Relaxed structures: P6422 TaSi2(0001) on I4/mmm SnF4(001)

5 cells of TaSi2(0001) on 6 of SnF4(001), with [1-100] along [100]; the film is strained by +2.3% and −1.6% in the plane and +0.1% along its normal. The learned potential PET-MAD placed the film on the substrate, for up to three pairs of terminations. DFT then relaxed up to 6 Å on each side of the interface, with the rest of the substrate held and the rest of the film rigid, and the same atoms of each slab alone.

The interface (120 F, 60 Si, 30 Sn and 30 Ta atoms), relaxed in r2SCAN+rVV10:
240
Lattice="-8.1294 0 0 -4.0647 -12.1941 0 0 0 46.08" pbc="T T F"
F -8.141 -8.129 6.87
F -4.076 -8.129 6.87
F -8.141 -4.064 6.87
F -4.076 -4.064 6.87
F -4.076 0 6.87
F -0.011 0 6.87
F -8.131 -10.164 8.732
F -4.066 -10.164 8.732
F -10.166 -8.133 8.733
Sn -8.133 -8.133 8.747
F -6.101 -8.133 8.733
Sn -4.068 -8.133 8.747
F -8.131 -6.1 8.732
F -4.066 -6.1 8.732
Sn -8.133 -4.068 8.747
F -6.101 -4.068 8.733
Sn -4.068 -4.068 8.747
F -2.037 -4.068 8.733
F -8.131 -2.035 8.732
F -4.066 -2.035 8.732
F -6.101 -0.004 8.733
Sn -4.068 -0.004 8.747
F -2.037 -0.004 8.733
Sn -0.004 -0.004 8.747
F -8.133 -12.192 10.638
F -4.069 -12.192 10.638
F -8.133 -8.127 10.638
F -4.069 -8.127 10.638
F -8.133 -4.062 10.638
F -4.069 -4.062 10.638
F -10.164 -10.16 10.771
F -6.099 -10.16 10.771
F -6.099 -6.096 10.771
F -2.034 -6.096 10.771
F -6.099 -2.031 10.771
F -2.034 -2.031 10.771
Sn -10.162 -10.162 12.662
F -8.129 -10.162 12.662
Sn -6.097 -10.162 12.662
F -4.065 -10.162 12.662
F -10.162 -8.129 12.662
F -6.097 -8.129 12.662
F -8.129 -6.097 12.662
Sn -6.097 -6.097 12.662
F -4.065 -6.097 12.662
Sn -2.032 -6.097 12.662
F -6.097 -4.065 12.662
F -2.032 -4.065 12.662
F -8.129 -2.032 12.662
Sn -6.097 -2.032 12.662
F -4.065 -2.032 12.662
Sn -2.032 -2.032 12.662
F -6.097 0 12.662
F -2.032 0 12.662
F -10.162 -10.162 14.562
F -6.097 -10.162 14.562
F -8.129 -8.129 14.565
F -4.065 -8.129 14.565
F -6.097 -6.097 14.562
F -2.032 -6.097 14.562
F -8.129 -4.065 14.565
F -4.065 -4.065 14.565
F -6.097 -2.032 14.562
F -2.032 -2.032 14.562
F -4.065 0 14.565
F 0 0 14.565
F -8.129 -10.162 16.465
F -4.065 -10.162 16.465
F -10.162 -8.129 16.465
Sn -8.129 -8.129 16.465
F -6.097 -8.129 16.465
Sn -4.065 -8.129 16.465
F -8.129 -6.097 16.465
F -4.065 -6.097 16.465
Sn -8.129 -4.065 16.465
F -6.097 -4.065 16.465
Sn -4.065 -4.065 16.465
F -2.032 -4.065 16.465
F -8.129 -2.032 16.465
F -4.065 -2.032 16.465
F -6.097 0 16.465
Sn -4.065 0 16.465
F -2.032 0 16.465
Sn 0 0 16.465
F -10.162 -10.162 18.368
F -6.097 -10.162 18.368
F -8.129 -8.129 18.365
F -4.065 -8.129 18.365
F -6.097 -6.097 18.368
F -2.032 -6.097 18.368
F -8.129 -4.065 18.365
F -4.065 -4.065 18.365
F -6.097 -2.032 18.368
F -2.032 -2.032 18.368
F -4.065 0 18.365
F 0 0 18.365
Sn -10.162 -10.162 20.268
F -8.129 -10.162 20.268
Sn -6.097 -10.162 20.268
F -4.065 -10.162 20.268
F -10.162 -8.129 20.268
F -6.097 -8.129 20.268
F -8.129 -6.097 20.268
Sn -6.097 -6.097 20.268
F -4.065 -6.097 20.268
Sn -2.032 -6.097 20.268
F -6.097 -4.065 20.268
F -2.032 -4.065 20.268
F -8.129 -2.032 20.268
Sn -6.097 -2.032 20.268
F -4.065 -2.032 20.268
Sn -2.032 -2.032 20.268
F -6.097 0 20.268
F -2.032 0 20.268
F -0.114 -0.108 21.858
F -8.005 -3.874 22.086
F -10.137 -10.731 22.231
F -6.053 -10.158 22.165
F -6.173 -6.053 22.181
F -2.016 -5.841 22.172
F -2.079 -2.159 22.171
F -6.056 -1.634 22.233
F -3.782 -0.005 22.328
F -8.301 -8.47 22.391
F -4.271 -3.911 22.385
F -3.296 -8.391 22.632
Sn -7.11 -0.052 23.375
F -5.844 -8.107 23.838
Sn -7.221 -4.23 23.859
F -3.767 -6.103 24.005
Sn -3.311 -4.208 24.011
F -3.729 -10.6 24.147
Sn -7.736 -8.305 24.209
F -1.398 -0.211 24.168
Sn -3.301 -0.134 24.163
F -8.078 -6.367 24.335
F -3.491 -2.126 24.288
F -1.432 -3.986 24.403
F -7.416 -1.673 24.383
F -9.405 -12.171 24.472
F -7.384 -10.327 24.58
Sn -3.691 -8.343 24.558
F -9.49 -8.674 24.968
F -4.553 -4.027 25.468
F -7.064 -8.121 26.179
F -3.196 -0.366 26.188
F -2.579 -5.581 26.29
F -11.012 -10.595 26.404
F -7.191 -3.398 26.372
F -0.541 -0.538 26.758
Ta -2.844 -5.593 28.195
Ta -10.888 -10.399 28.276
Ta -6.944 -8.073 28.262
Si -4.157 -7.981 28.32
Si -5.532 -5.711 28.309
Ta -6.956 -3.268 28.272
Si -4.279 -3.106 28.3
Si -8.113 -0.897 28.255
Si -5.601 -0.818 28.321
Ta -2.984 -0.722 28.273
Si -8.299 -10.438 28.376
Si -5.777 -10.405 28.365
Si -9.638 -8.065 28.36
Si -8.188 -5.732 28.406
Si -1.679 -3.073 28.363
Ta -4.871 -11.727 30.421
Si -10.258 -11.695 30.501
Si -7.667 -11.724 30.492
Si -3.593 -9.268 30.501
Si -6.191 -9.238 30.511
Si -7.661 -6.888 30.528
Si -10.269 -6.803 30.495
Ta -8.968 -4.396 30.523
Si -6.187 -4.404 30.509
Si -3.6 -4.405 30.481
Si -7.66 -2.026 30.534
Si -2.146 -1.919 30.493
Ta -8.979 -9.258 30.612
Ta -4.885 -6.834 30.589
Ta -4.923 -1.956 30.589
Si -9.614 -10.579 32.722
Ta -6.932 -10.489 32.685
Si -4.251 -10.438 32.677
Si -5.543 -8.13 32.725
Ta -2.863 -8.055 32.694
Si -8.314 -7.977 32.735
Si -9.607 -5.688 32.704
Ta -6.927 -5.627 32.697
Si -4.239 -5.526 32.715
Si -5.551 -3.264 32.72
Ta -2.87 -3.16 32.681
Si -8.327 -3.112 32.709
Si -1.477 -0.785 32.688
Ta -6.932 -0.748 32.688
Si -4.243 -0.656 32.712
Si -8.301 -10.553 34.897
Ta -10.995 -10.493 34.915
Si -5.558 -10.429 34.894
Ta -6.931 -8.054 34.915
Si -4.236 -8.115 34.897
Si -9.623 -7.99 34.894
Si -8.301 -5.676 34.897
Si -5.558 -5.551 34.894
Ta -2.866 -5.615 34.915
Ta -6.931 -3.176 34.915
Si -4.236 -3.237 34.897
Si -1.494 -3.112 34.894
Si -8.301 -0.798 34.897
Si -5.558 -0.674 34.894
Ta -2.866 -0.738 34.915
Si -10.262 -11.713 37.062
Si -7.668 -11.712 37.066
Ta -4.901 -11.712 37.055
Ta -8.966 -9.273 37.055
Si -6.197 -9.274 37.062
Si -3.604 -9.273 37.066
Si -10.262 -6.835 37.062
Si -7.668 -6.834 37.066
Ta -4.901 -6.834 37.055
Ta -8.966 -4.396 37.055
Si -6.197 -4.396 37.062
Si -3.604 -4.395 37.066
Si -7.668 -1.956 37.066
Ta -4.901 -1.957 37.055
Si -2.132 -1.957 37.062
Ta -6.929 -10.492 39.15
Ta -2.864 -8.053 39.15
Ta -6.929 -5.614 39.15
Ta -2.864 -3.176 39.15
Ta -6.929 -0.737 39.15
Si -9.686 -10.535 39.256
Si -4.174 -10.454 39.26
Si -5.621 -8.096 39.256
Si -8.238 -8.015 39.26
Si -9.686 -5.657 39.256
Si -4.174 -5.576 39.26
Si -5.621 -3.218 39.256
Si -8.238 -3.138 39.26
Si -1.556 -0.78 39.256
Si -4.174 -0.699 39.26

The strained slab of P6422 TaSi2(0001) alone (60 Si and 30 Ta atoms), relaxed in r2SCAN+rVV10:
90
Lattice="-8.1294 0 0 -4.0647 -12.1941 0 0 0 24" pbc="T T F"
Si -4.243 -2.763 6.228
Si -5.566 -5.982 6.294
Si -8.169 -5.545 6.425
Si -1.559 -3.37 6.368
Si -5.566 -0.683 6.44
Si -8.178 -10.623 6.5
Si -5.624 -10.426 6.49
Si -4.247 -8.124 6.456
Si -9.74 -7.915 6.536
Si -8.178 -0.79 6.498
Ta -10.951 -10.474 6.62
Ta -7.033 -8.145 6.641
Ta -2.926 -5.656 6.616
Ta -6.864 -3.169 6.608
Ta -2.744 -0.674 6.633
Si -10.209 -11.709 8.697
Si -7.66 -11.735 8.73
Ta -4.867 -11.721 8.729
Ta -8.968 -9.28 8.715
Si -6.17 -9.281 8.725
Si -3.627 -9.296 8.703
Ta -4.904 -6.861 8.744
Si -10.258 -6.809 8.728
Si -7.694 -6.83 8.689
Ta -8.948 -4.409 8.727
Si -6.163 -4.416 8.673
Si -3.609 -4.408 8.687
Si -7.651 -1.987 8.699
Ta -4.879 -1.96 8.723
Si -2.084 -1.989 8.677
Si -9.605 -10.568 10.894
Ta -6.918 -10.508 10.898
Si -4.227 -10.437 10.898
Si -5.547 -8.136 10.904
Ta -2.855 -8.063 10.887
Si -8.293 -8.001 10.887
Si -9.604 -5.684 10.905
Ta -6.914 -5.63 10.889
Si -4.226 -5.552 10.887
Si -5.546 -3.263 10.882
Ta -2.854 -3.186 10.89
Si -8.291 -3.122 10.898
Si -1.481 -0.818 10.886
Ta -6.919 -0.747 10.881
Si -4.229 -0.688 10.9
Si -8.289 -10.566 13.089
Ta -10.983 -10.505 13.107
Si -5.546 -10.441 13.086
Ta -6.918 -8.067 13.107
Si -4.224 -8.127 13.089
Si -9.611 -8.003 13.086
Si -8.289 -5.688 13.089
Si -5.546 -5.564 13.086
Ta -2.853 -5.628 13.107
Ta -6.918 -3.189 13.107
Si -4.224 -3.249 13.089
Si -1.481 -3.125 13.086
Si -8.288 -0.811 13.089
Ta -2.853 -0.75 13.107
Si -5.546 -0.686 13.086
Ta -4.888 -11.724 15.247
Ta -8.953 -9.286 15.247
Ta -4.888 -6.847 15.247
Ta -8.953 -4.408 15.247
Ta -4.888 -1.969 15.247
Si -10.249 -11.725 15.254
Si -7.656 -11.724 15.258
Si -6.185 -9.286 15.254
Si -3.591 -9.285 15.258
Si -10.249 -6.847 15.254
Si -7.656 -6.846 15.258
Si -6.185 -4.409 15.254
Si -3.591 -4.408 15.258
Si -7.656 -1.969 15.258
Si -2.12 -1.97 15.254
Ta -6.916 -10.505 17.343
Ta -2.852 -8.066 17.343
Ta -6.916 -5.627 17.343
Ta -2.852 -3.188 17.343
Ta -6.916 -0.749 17.343
Si -9.673 -10.547 17.448
Si -5.608 -8.109 17.448
Si -9.673 -5.67 17.448
Si -5.608 -3.231 17.448
Si -1.544 -0.792 17.448
Si -4.161 -10.466 17.452
Si -8.226 -8.028 17.452
Si -4.161 -5.589 17.452
Si -8.226 -3.15 17.452
Si -4.161 -0.711 17.452
